Tetragonal VCrNi12In2 from first principles

This crystal was derived from VNi6In (P4/mmm; itself a constructed crystal) by replacing 50% of the V by Nb in an ordered pattern, then replacing Nb by Cr.

The geometry is from r2SCAN (VASP, 500 eV cutoff) under symmetry constraints. Values from PBEsol (VASP) and the machine-learned potential PET-OMat-S follow a separate relaxation.

Computing times, on virtual CPUs of a shared Intel Xeon server
Method | k-points | One run
r2SCAN (VASP) | 6×6×6 | not given
PBEsol (VASP) | 6×6×6 | not given
PET-OMat-S | n/a | under 1 s on 1 CPU
PBEsol+DMFT (w2dynamics) | 8×8×8 | 20 min on 16 CPUs
One run is the wall time to compute the 16-atom cell from scratch, at fixed geometry with those k-points, plus any analysis of its bands, orbitals and charges, which differs between methods. DMFT's k-points and times are for primitive cells, which can have fewer atoms, and one run covers its bands and all the iterations of its loop.

r2SCAN tends to overstate a metal's moments. The density of states is a broadened average over interpolated bands, and can be 20% or more from the value at the Fermi level itself. The spins were started parallel, and another order may lie lower.

The crystal is tetragonal (I4/mmm). Its primitive cell in POSCAR format:
VCrNi12In2
1.0
-3.6165 3.6165 0
-3.6165 -3.6165 0
3.6165 0 7.1846
Cr V Ni In
1 1 12 2
Direct
0 0 0
0.5 0.5 0
0 0.5 0
0.5 0 0
0.25 0.75 0.5
0.75 0.25 0.5
0.3672 0.8648 0.232
0.8648 0.3672 0.232
0.6328 0.1352 0.768
0.1352 0.6328 0.768
0.8648 0.8648 0.232
0.3672 0.3672 0.232
0.1352 0.1352 0.768
0.6328 0.6328 0.768
0.2497 0.2497 0.4993
0.7503 0.7503 0.5007

Formation energy (eV/atom): r2SCAN gives −0.087, PBEsol gives −0.136, PET-OMat-S gives −0.109
Spin moment per atom (μB): r2SCAN gives 0.10, PBEsol gives 0.07
Volume per atom (Å³): r2SCAN gives 11.75, PBEsol gives 11.54, PET-OMat-S gives 11.99
Bulk modulus (GPa): PET-OMat-S gives 176
Density of states within 0.4 eV of E_F (states/eV per atom): r2SCAN gives 0.89, PBEsol gives 0.85

It has no band gap in r2SCAN, and the states at the Fermi level are mainly Ni d. Dynamical mean-field theory (PBEsol+DMFT in w2dynamics; U = 4.5 eV and J = 0.7 eV on Cr d; U = 8.5 eV and J = 0.93 eV on Ni d; U = 4.9 eV and J = 0.64 eV on V d) describes the paramagnet at 600 K. Such results depend on U and J. The paramagnet is a metal whose carriers scatter strongly off the large moments of Cr, so no mass enhancement is given. It has unscreened d moments of up to 2.1 μB.

At 0 K, PET-OMat-S finds no imaginary vibration in a supercell of 64 atoms.